Crystal record: CuAgGa4As2Te4 (C222)

This crystal was modelled from CuGa2AsTe2 (I-4m2; itself a constructed crystal) by replacing 50% of the Cu by Ag in an ordered pattern.

How was it computed?
Structure relaxed by HSE06 in our DFT code. Also run on that structure: PBEsol+U+SOC (VASP; U = 4 eV on Cu d). Relaxed separately: r2SCAN (our DFT code).

Computing times, on virtual CPUs of a shared AMD EPYC server
Method | k-points | One run
HSE06 (our DFT code) | 4×4×4 | 3.2 min on 4 CPUs
r2SCAN (our DFT code) | 4×4×4 | 2.1 min on 1 CPU
PBEsol+U+SOC (VASP) | 4×4×4 | not given
rSCAN (GPAW) | 4×4×4 | not given
HISS (our DFT code) | 3×3×3 | 2 min on 2 CPUs
One run is the wall time to compute the 12-atom cell from scratch, at fixed geometry with those k-points, plus any analysis of its bands, orbitals and charges, which differs between methods. Semilocal runs correct the energies, forces and stresses of HISS (our DFT code) for a coarse k-mesh, and a single run's time leaves them out.

Where are the atoms?
{"space_group": "C222 (No. 21)", "abc_angstrom": [5.929, 18.431, 5.93], "angles": [90, 90, 90], "sites": [["Ag", "2a", 0, 0, 0], ["Cu", "2c", 0, 0.5, 0.5], ["Ga", "4g", 0, 0.3248, 0], ["Ga", "4h", 0, 0.1767, 0.5], ["As", "4k", 0.25, 0.25, 0.2462], ["Te", "8l", 0.2596, 0.0891, 0.7387]]}

Ga has 2 As at 2.50 to 2.51 and 2 Te at 2.64 Å; Cu has 4 Te at 2.59 Å; Ag has 4 Te at 2.73 Å.

What does the calculation predict?
Band gap (eV): HSE06 gives 0.70, r2SCAN gives 0.21, PBEsol+U+SOC gives 0.02
Formation energy (eV/atom): HSE06 gives −0.397, r2SCAN gives −0.346
Volume per atom (Å³): HSE06 gives 27.00, r2SCAN gives 26.80

VdW-DF2 in the program VASP disagrees on the volume per atom, giving 30.69 Å³. The hybrid HISS in our DFT code disagrees on the band gap, giving 1.14 eV.

What is known of its stability?
At 0 K, HSE06 finds no imaginary vibration at the zone centre. Its HSE06 energy of mixing from CuGa2AsTe2 and AgGa2AsTe2 in the I-4m2 structure is +6 meV/atom.